Relaxed structures from a DFT study of B at the Σ7 (0001) twist grain boundary in hcp Ru

They can include metastable forms and reference structures, such as a clean host or a free molecule. Learned potentials proposed many of the starting structures, and made any amorphous part.

A bicrystal and its third vector (Ru252), relaxed in r2SCAN:
252
Lattice="12.3917 0 0 -6.1959 10.7316 0 0 0 25.8294" pbc="T T T"
Ru 8.261 0 1.094
Ru 2.065 3.577 1.094
Ru -4.131 7.154 1.094
Ru 5.593 0.526 1.152
Ru 2.944 1.004 1.152
Ru 0.367 1.548 1.185
Ru 10.05 2.047 1.152
Ru 7.353 2.486 1.185
Ru 4.672 3.121 1.185
Ru -0.602 4.103 1.152
Ru 9.14 4.581 1.152
Ru 6.563 5.125 1.185
Ru 3.854 5.625 1.152
Ru 1.157 6.063 1.185
Ru -1.524 6.698 1.185
Ru 5.593 7.68 1.152
Ru 2.944 8.158 1.152
Ru 0.367 8.702 1.185
Ru -2.341 9.202 1.152
Ru -5.039 9.64 1.185
Ru 4.672 10.275 1.185
Ru 4.131 0 3.297
Ru 1.486 0.493 3.253
Ru 11.221 1.04 3.253
Ru 8.565 1.526 3.252
Ru 5.88 2.043 3.253
Ru 3.235 2.551 3.252
Ru 0.592 3.077 3.252
Ru -2.065 3.577 3.297
Ru 7.682 4.071 3.253
Ru 5.025 4.618 3.253
Ru 2.369 5.103 3.252
Ru -0.316 5.621 3.253
Ru -2.961 6.128 3.252
Ru 6.787 6.655 3.252
Ru 4.131 7.154 3.297
Ru 1.486 7.648 3.253
Ru -1.17 8.195 3.253
Ru -3.827 8.681 3.252
Ru 5.88 9.198 3.253
Ru 3.235 9.705 3.252
Ru 0.592 10.232 3.252
Ru 8.261 0 5.359
Ru 5.604 0.507 5.376
Ru 2.955 1.023 5.376
Ru 0.303 1.533 5.388
Ru 10.029 2.047 5.376
Ru 7.373 2.548 5.388
Ru 4.717 3.072 5.388
Ru 2.065 3.577 5.359
Ru -0.591 4.084 5.376
Ru 9.15 4.6 5.376
Ru 6.498 5.111 5.388
Ru 3.833 5.624 5.376
Ru 1.177 6.126 5.388
Ru -1.479 6.65 5.388
Ru -4.131 7.154 5.359
Ru 5.604 7.661 5.376
Ru 2.955 8.177 5.376
Ru 0.303 8.688 5.388
Ru -2.363 9.202 5.376
Ru -5.019 9.703 5.388
Ru 4.717 10.227 5.388
Ru 1.479 0.505 7.527
Ru 11.215 1.029 7.527
Ru 8.559 1.53 7.539
Ru 5.893 2.044 7.527
Ru 3.241 2.554 7.539
Ru 0.591 3.07 7.539
Ru 7.675 4.082 7.527
Ru 5.019 4.606 7.527
Ru 2.363 5.107 7.539
Ru -0.303 5.621 7.527
Ru -2.955 6.131 7.539
Ru 6.787 6.647 7.539
Ru 1.479 7.659 7.527
Ru -1.177 8.183 7.527
Ru -3.833 8.684 7.539
Ru 5.893 9.198 7.527
Ru 3.241 9.709 7.539
Ru 0.591 10.225 7.539
Ru 4.131 0 7.556
Ru -2.065 3.577 7.556
Ru 4.131 7.154 7.556
Ru 8.261 0 9.618
Ru 2.065 3.577 9.618
Ru -4.131 7.154 9.618
Ru 5.604 0.5 9.662
Ru 2.961 1.026 9.662
Ru 0.316 1.534 9.662
Ru 10.022 2.051 9.662
Ru 7.366 2.537 9.662
Ru 4.71 3.084 9.662
Ru -0.592 4.077 9.662
Ru 9.157 4.604 9.662
Ru 6.512 5.111 9.662
Ru 3.827 5.628 9.662
Ru 1.17 6.114 9.662
Ru -1.486 6.661 9.662
Ru 5.604 7.654 9.662
Ru 2.961 8.181 9.662
Ru 0.316 8.688 9.662
Ru -2.369 9.205 9.662
Ru -5.025 9.691 9.662
Ru 4.71 10.238 9.662
Ru 1.524 0.456 11.73
Ru 11.235 1.091 11.73
Ru 5.829 2.03 11.73
Ru 7.72 4.033 11.73
Ru 5.039 4.669 11.73
Ru -0.367 5.607 11.73
Ru 1.524 7.611 11.73
Ru -1.157 8.246 11.73
Ru 5.829 9.184 11.73
Ru 4.131 0 11.821
Ru 8.537 1.53 11.762
Ru 3.252 2.573 11.762
Ru 0.602 3.051 11.762
Ru -2.065 3.577 11.821
Ru 2.341 5.107 11.762
Ru -2.944 6.15 11.762
Ru 6.798 6.629 11.762
Ru 4.131 7.154 11.821
Ru -3.854 8.684 11.762
Ru 3.252 9.728 11.762
Ru 0.602 10.206 11.762
Ru 8.261 0 14.009
Ru 2.065 3.577 14.009
Ru -4.131 7.154 14.009
Ru 10.868 0.456 14.1
Ru 1.157 1.091 14.1
Ru 3.854 1.53 14.067
Ru 6.563 2.03 14.1
Ru 9.14 2.573 14.067
Ru -0.602 3.051 14.067
Ru 4.672 4.033 14.1
Ru 7.353 4.669 14.1
Ru -2.341 5.107 14.067
Ru 0.367 5.607 14.1
Ru 2.944 6.15 14.067
Ru 5.593 6.629 14.067
Ru -1.524 7.611 14.1
Ru 1.157 8.246 14.1
Ru 3.854 8.684 14.067
Ru 6.563 9.184 14.1
Ru -3.252 9.728 14.067
Ru -0.602 10.206 14.067
Ru 4.131 0 16.211
Ru 6.787 0.5 16.167
Ru 9.431 1.026 16.167
Ru -0.316 1.534 16.167
Ru 2.369 2.051 16.167
Ru 5.025 2.537 16.167
Ru 7.682 3.084 16.167
Ru -2.065 3.577 16.211
Ru 0.592 4.077 16.167
Ru 3.235 4.604 16.167
Ru 5.88 5.111 16.167
Ru 8.565 5.628 16.167
Ru -1.17 6.114 16.167
Ru 1.486 6.661 16.167
Ru 4.131 7.154 16.211
Ru 6.787 7.654 16.167
Ru -2.961 8.181 16.167
Ru -0.316 8.688 16.167
Ru 2.369 9.205 16.167
Ru 5.025 9.691 16.167
Ru -4.71 10.238 16.167
Ru 8.261 0 18.274
Ru 10.912 0.505 18.303
Ru 1.177 1.029 18.303
Ru 3.833 1.53 18.29
Ru 6.498 2.044 18.303
Ru 9.15 2.554 18.29
Ru -0.591 3.07 18.29
Ru 2.065 3.577 18.274
Ru 4.717 4.082 18.303
Ru 7.373 4.606 18.303
Ru -2.363 5.107 18.29
Ru 0.303 5.621 18.303
Ru 2.955 6.131 18.29
Ru 5.604 6.647 18.29
Ru -4.131 7.154 18.274
Ru -1.479 7.659 18.303
Ru 1.177 8.183 18.303
Ru 3.833 8.684 18.29
Ru 6.498 9.198 18.303
Ru -3.241 9.709 18.29
Ru -0.591 10.225 18.29
Ru -0.303 1.533 20.441
Ru 5.019 2.548 20.441
Ru 7.675 3.072 20.441
Ru 5.893 5.111 20.441
Ru -1.177 6.126 20.441
Ru 1.479 6.65 20.441
Ru -0.303 8.688 20.441
Ru 5.019 9.703 20.441
Ru -4.717 10.227 20.441
Ru 4.131 0 20.47
Ru 6.787 0.507 20.454
Ru 9.437 1.023 20.454
Ru 2.363 2.047 20.454
Ru -2.065 3.577 20.47
Ru 0.591 4.084 20.454
Ru 3.241 4.6 20.454
Ru 8.559 5.624 20.454
Ru 4.131 7.154 20.47
Ru 6.787 7.661 20.454
Ru -2.955 8.177 20.454
Ru 2.363 9.202 20.454
Ru 8.261 0 22.533
Ru 2.065 3.577 22.533
Ru -4.131 7.154 22.533
Ru 10.905 0.493 22.577
Ru 1.17 1.04 22.577
Ru 3.827 1.526 22.577
Ru 6.512 2.043 22.577
Ru 9.157 2.551 22.577
Ru -0.592 3.077 22.577
Ru 4.71 4.071 22.577
Ru 7.366 4.618 22.577
Ru -2.369 5.103 22.577
Ru 0.316 5.621 22.577
Ru 2.961 6.128 22.577
Ru 5.604 6.655 22.577
Ru -1.486 7.648 22.577
Ru 1.17 8.195 22.577
Ru 3.827 8.681 22.577
Ru 6.512 9.198 22.577
Ru -3.235 9.705 22.577
Ru -0.592 10.232 22.577
Ru -0.367 1.548 24.645
Ru 5.039 2.486 24.645
Ru 7.72 3.121 24.645
Ru 5.829 5.125 24.645
Ru -1.157 6.063 24.645
Ru 1.524 6.698 24.645
Ru -0.367 8.702 24.645
Ru 5.039 9.64 24.645
Ru -4.672 10.275 24.645
Ru 4.131 0 24.735
Ru 6.798 0.526 24.677
Ru 9.448 1.004 24.677
Ru 2.341 2.047 24.677
Ru -2.065 3.577 24.735
Ru 0.602 4.103 24.677
Ru 3.252 4.581 24.677
Ru 8.537 5.625 24.677
Ru 4.131 7.154 24.735
Ru 6.798 7.68 24.677
Ru -2.944 8.158 24.677
Ru 2.341 9.202 24.677

A bicrystal and its third vector (Ru84), relaxed in r2SCAN:
84
Lattice="6.1959 -3.5772 0 6.1959 3.5772 0 0 0 25.8308" pbc="T T T"
Ru 8.261 0 1.094
Ru 6.563 -2.029 1.184
Ru 3.854 -1.53 1.153
Ru 10.867 -0.456 1.184
Ru 5.593 0.525 1.153
Ru 2.944 1.004 1.153
Ru 7.353 2.485 1.184
Ru 5.025 -2.537 3.253
Ru 9.432 -1.027 3.253
Ru 6.787 -0.5 3.253
Ru 4.131 0 3.297
Ru 1.486 0.494 3.253
Ru 8.565 1.527 3.253
Ru 5.88 2.043 3.253
Ru 6.499 -2.043 5.388
Ru 3.833 -1.53 5.376
Ru 10.912 -0.505 5.388
Ru 8.261 0 5.358
Ru 5.605 0.507 5.376
Ru 2.954 1.023 5.376
Ru 7.373 2.548 5.388
Ru 5.019 -2.548 7.528
Ru 9.438 -1.023 7.54
Ru 6.787 -0.507 7.54
Ru 1.48 0.505 7.528
Ru 8.559 1.53 7.54
Ru 5.893 2.043 7.528
Ru 4.131 0 7.557
Ru 8.261 0 9.618
Ru 6.511 -2.043 9.663
Ru 3.827 -1.527 9.663
Ru 10.906 -0.494 9.663
Ru 5.605 0.5 9.663
Ru 2.96 1.027 9.663
Ru 7.366 2.537 9.663
Ru 5.039 -2.485 11.731
Ru 1.525 0.456 11.731
Ru 5.829 2.029 11.731
Ru 9.448 -1.004 11.763
Ru 6.798 -0.525 11.763
Ru 4.131 0 11.822
Ru 8.538 1.53 11.763
Ru 8.261 0 14.009
Ru 7.353 -2.485 14.1
Ru 2.944 -1.004 14.068
Ru 5.593 -0.525 14.068
Ru 10.867 0.456 14.1
Ru 3.854 1.53 14.068
Ru 6.563 2.029 14.1
Ru 5.88 -2.043 16.168
Ru 8.565 -1.527 16.168
Ru 1.486 -0.494 16.168
Ru 4.131 0 16.213
Ru 6.787 0.5 16.168
Ru 9.432 1.027 16.168
Ru 5.025 2.537 16.168
Ru 7.373 -2.548 18.303
Ru 2.954 -1.023 18.291
Ru 5.605 -0.507 18.291
Ru 8.261 0 18.274
Ru 10.912 0.505 18.303
Ru 3.833 1.53 18.291
Ru 6.499 2.043 18.303
Ru 5.893 -2.043 20.443
Ru 1.48 -0.505 20.443
Ru 5.019 2.548 20.443
Ru 8.559 -1.53 20.455
Ru 4.131 0 20.473
Ru 6.787 0.507 20.455
Ru 9.438 1.023 20.455
Ru 8.261 0 22.534
Ru 7.366 -2.537 22.578
Ru 2.96 -1.027 22.578
Ru 5.605 -0.5 22.578
Ru 10.906 0.494 22.578
Ru 3.827 1.527 22.578
Ru 6.511 2.043 22.578
Ru 5.829 -2.029 24.646
Ru 1.525 -0.456 24.646
Ru 5.039 2.485 24.646
Ru 8.538 -1.53 24.678
Ru 4.131 0 24.737
Ru 6.798 0.525 24.678
Ru 9.448 1.004 24.678
